Relaxed structures: Bi(0001) on MoN-ended MoN(11−20) (δ-MoN structure)

The metal film is strained to fit the substrate, and the learned potential PET-MAD placed it. DFT then relaxed the substrate's upper half and the film's two nearest planes, with the rest of the film rigid.

The strained film alone (42 Bi atoms), relaxed in r2SCAN+rVV10:
42
Lattice="0 -11.2597 0 9.9133 -5.6299 0 0 0 32.1514" pbc="T T F"
Bi 3.228 -7.515 16.049
Bi 8.903 -12.32 16.103
Bi 0.411 -10.703 16.134
Bi 7.484 -8.317 16.072
Bi 6.075 -4.267 16.057
Bi 1.796 -3.456 16.073
Bi 4.653 -11.502 16.15
Bi 3.71 -5.075 17.742
Bi 6.557 -13.133 17.812
Bi 2.29 -12.333 17.836
Bi 9.373 -9.895 17.807
Bi 5.134 -9.043 17.815
Bi 0.904 -8.263 17.812
Bi 7.934 -5.886 17.785
Bi 8.464 -14.702 20.532
Bi 7.048 -10.681 20.532
Bi 2.799 -9.877 20.532
Bi 9.88 -7.464 20.532
Bi 5.632 -6.66 20.532
Bi 1.383 -5.855 20.532
Bi 4.215 -2.638 20.532
Bi 8.936 -12.289 22.145
Bi 4.688 -11.485 22.145
Bi 0.439 -10.681 22.145
Bi 7.52 -8.268 22.145
Bi 3.271 -7.464 22.145
Bi 6.104 -4.247 22.145
Bi 1.855 -3.443 22.145
Bi 6.576 -13.094 24.543
Bi 2.327 -12.289 24.543
Bi 9.408 -9.877 24.543
Bi 5.16 -9.072 24.543
Bi 0.911 -8.268 24.543
Bi 7.992 -5.855 24.543
Bi 3.743 -5.051 24.543
Bi 8.464 -14.702 26.156
Bi 7.048 -10.681 26.156
Bi 2.799 -9.877 26.156
Bi 9.88 -7.464 26.156
Bi 5.632 -6.66 26.156
Bi 1.383 -5.855 26.156
Bi 4.215 -2.638 26.156

The substrate's slab alone (48 Mo and 48 N atoms), relaxed in r2SCAN+rVV10:
96
Lattice="0 -11.2597 0 9.9133 -5.6299 0 0 0 32.1514" pbc="T T F"
N 7.589 -12.597 5.5
N 2.324 -9.783 5.5
N 7.589 -6.967 5.5
N 2.324 -4.153 5.5
Mo 7.417 -14.045 6.699
N 3.948 -12.724 6.704
Mo 2.497 -11.231 6.699
Mo 7.474 -11.222 6.731
N 5.965 -9.908 6.703
Mo 2.439 -8.409 6.731
Mo 7.417 -8.415 6.699
N 3.948 -7.094 6.704
Mo 2.497 -5.601 6.699
Mo 7.474 -5.592 6.731
N 5.965 -4.278 6.703
Mo 2.439 -2.779 6.731
N 8.922 -15.46 6.777
N 8.922 -9.83 6.777
N 0.992 -7.015 6.776
N 0.992 -1.385 6.776
Mo 5.124 -14.155 7.994
Mo 9.874 -14.073 8.04
Mo 0.04 -11.259 8.04
Mo 4.79 -11.34 7.994
Mo 5.124 -8.525 7.994
Mo 9.874 -8.443 8.04
Mo 4.79 -5.71 7.994
Mo 0.04 -5.629 8.04
N 6.64 -12.565 8.051
N 3.274 -9.75 8.051
N 6.64 -6.935 8.051
N 3.274 -4.12 8.051
Mo 7.367 -14.084 9.38
Mo 2.546 -11.269 9.38
Mo 7.367 -8.454 9.38
Mo 2.546 -5.639 9.38
N 4.131 -12.714 9.498
N 9.088 -12.714 9.497
N 0.826 -9.899 9.497
N 5.782 -9.899 9.498
N 4.131 -7.084 9.498
N 9.088 -7.084 9.497
N 0.826 -4.269 9.497
N 5.782 -4.269 9.498
Mo 7.503 -11.269 9.615
Mo 2.41 -8.454 9.615
Mo 7.503 -5.639 9.615
Mo 2.41 -2.824 9.615
N 8.251 -15.348 10.906
Mo 4.99 -14.053 10.922
N 6.616 -12.7 10.906
Mo 4.923 -11.238 10.922
Mo 9.821 -11.218 10.879
N 3.298 -9.884 10.906
N 8.251 -9.719 10.906
Mo 0.093 -8.403 10.879
Mo 4.99 -8.423 10.922
N 6.616 -7.07 10.906
N 1.663 -6.904 10.906
Mo 4.923 -5.608 10.922
Mo 9.821 -5.588 10.879
N 3.298 -4.254 10.906
Mo 0.093 -2.773 10.879
N 1.663 -1.274 10.906
N 4.077 -12.705 12.326
N 9.064 -12.743 12.337
Mo 7.475 -11.243 12.33
N 0.85 -9.928 12.337
N 5.836 -9.89 12.326
Mo 2.438 -8.428 12.331
N 4.077 -7.075 12.326
N 9.064 -7.113 12.337
Mo 7.475 -5.613 12.33
N 0.85 -4.298 12.337
N 5.836 -4.26 12.326
Mo 2.438 -2.798 12.331
Mo 7.398 -14.073 12.537
Mo 2.516 -11.258 12.537
Mo 7.398 -8.443 12.537
Mo 2.516 -5.628 12.537
Mo 9.754 -16.793 13.53
Mo 5.087 -14.006 13.541
Mo 4.827 -11.191 13.541
Mo 9.754 -11.163 13.53
Mo 5.087 -8.376 13.541
Mo 0.16 -8.348 13.53
Mo 4.827 -5.561 13.541
Mo 0.16 -2.719 13.53
N 8.373 -15.401 13.706
N 6.493 -12.583 13.673
N 3.42 -9.768 13.673
N 8.373 -9.771 13.706
N 1.54 -6.956 13.707
N 6.493 -6.953 13.673
N 3.42 -4.138 13.673
N 1.54 -1.326 13.707

The strained film alone (42 Bi atoms), relaxed in r2SCAN+rVV10:
42
Lattice="0 -11.2597 0 9.9133 -5.6299 0 0 0 32.1514" pbc="T T F"
Bi 9.079 -12.605 15.292
Bi 4.83 -11.8 15.292
Bi 0.582 -10.996 15.292
Bi 7.663 -8.583 15.292
Bi 3.414 -7.779 15.292
Bi 6.246 -4.562 15.292
Bi 1.998 -3.758 15.292
Bi 6.726 -13.397 17.003
Bi 2.478 -12.593 17.003
Bi 9.559 -10.18 17.003
Bi 5.31 -9.376 17.003
Bi 1.062 -8.572 17.003
Bi 8.142 -6.159 17.003
Bi 3.894 -5.355 17.003
Bi 8.648 -14.959 19.79
Bi 7.232 -10.938 19.79
Bi 2.983 -10.133 19.79
Bi 5.816 -6.916 19.79
Bi 1.567 -6.112 19.79
Bi 4.399 -2.895 19.79
Bi 0.151 -2.091 19.79
Bi 9.12 -12.546 21.403
Bi 4.871 -11.742 21.403
Bi 0.623 -10.938 21.403
Bi 7.704 -8.525 21.403
Bi 3.455 -7.72 21.403
Bi 6.288 -4.503 21.403
Bi 2.039 -3.699 21.403
Bi 6.76 -13.35 23.802
Bi 2.511 -12.546 23.802
Bi 9.592 -10.133 23.802
Bi 5.343 -9.329 23.802
Bi 1.095 -8.525 23.802
Bi 8.176 -6.112 23.802
Bi 3.927 -5.308 23.802
Bi 8.648 -14.959 25.414
Bi 7.232 -10.938 25.414
Bi 2.983 -10.133 25.414
Bi 5.816 -6.916 25.414
Bi 1.567 -6.112 25.414
Bi 4.399 -2.895 25.414
Bi 0.151 -2.091 25.414
